Relaxed crystal structures

Na3YCl6 (P21/c), relaxed in PBE:
{"group": "P2_1/c", "cell": {"a": 6.929, "b": 7.324, "c": 12.369, "beta": 123.15}, "sites": [["Na", "2a", 0, 0, 0], ["Na", "4e", 0.2087, 0.0717, 0.7325], ["Y", "2d", 0.5, 0, 0.5], ["Cl", "4e", 0.1267, 0.1814, 0.4405], ["Cl", "4e", 0.2416, 0.7004, 0.4139], ["Cl", "4e", 0.4044, 0.0722, 0.2646]]}

NaLi3Cl4 (Pm-3m), relaxed in PBE:
{"group": "Pm-3m", "cell": {"a": 5.321}, "sites": [["Na", "1a", 0, 0, 0], ["Li", "3c", 0, 0.5, 0.5], ["Cl", "1b", 0.5, 0.5, 0.5], ["Cl", "3d", 0.5, 0, 0]]}

NaLi3Cl4 (P-43m), relaxed in PBE:
{"group": "P-43m", "cell": {"a": 5.702}, "sites": [["Na", "1a", 0, 0, 0], ["Li", "3c", 0, 0.5, 0.5], ["Cl", "4e", 0.2674, 0.2674, 0.2674]]}

Na2BeCl4 (Fd-3m), relaxed in PBE:
{"group": "Fd-3m", "origin": 2, "cell": {"a": 10.717}, "sites": [["Be", "8a", 0.125, 0.125, 0.125], ["Na", "16d", 0.5, 0.5, 0.5], ["Cl", "32e", 0.2365, 0.2365, 0.2365]]}

NaMgCl3 (R-3), relaxed in PBE:
{"group": "R-3", "cell": {"a": 6.595, "c": 18.862}, "sites": [["Na", "6c", 0, 0, 0.3551], ["Mg", "6c", 0, 0, 0.161], ["Cl", "18f", 0.3235, 0.0313, 0.2428]]}

NaLiCl2 (Fd-3m), relaxed in PBE:
{"group": "Fd-3m", "origin": 2, "cell": {"a": 10.86}, "sites": [["Li", "16c", 0, 0, 0], ["Na", "16d", 0.5, 0.5, 0.5], ["Cl", "32e", 0.2429, 0.2429, 0.2429]]}

Rb2NaLuCl6 (Fm-3m), relaxed in PBE:
{"group": "Fm-3m", "cell": {"a": 10.704}, "sites": [["Rb", "8c", 0.25, 0.25, 0.25], ["Na", "4b", 0.5, 0.5, 0.5], ["Lu", "4a", 0, 0, 0], ["Cl", "24e", 0.2418, 0, 0]]}
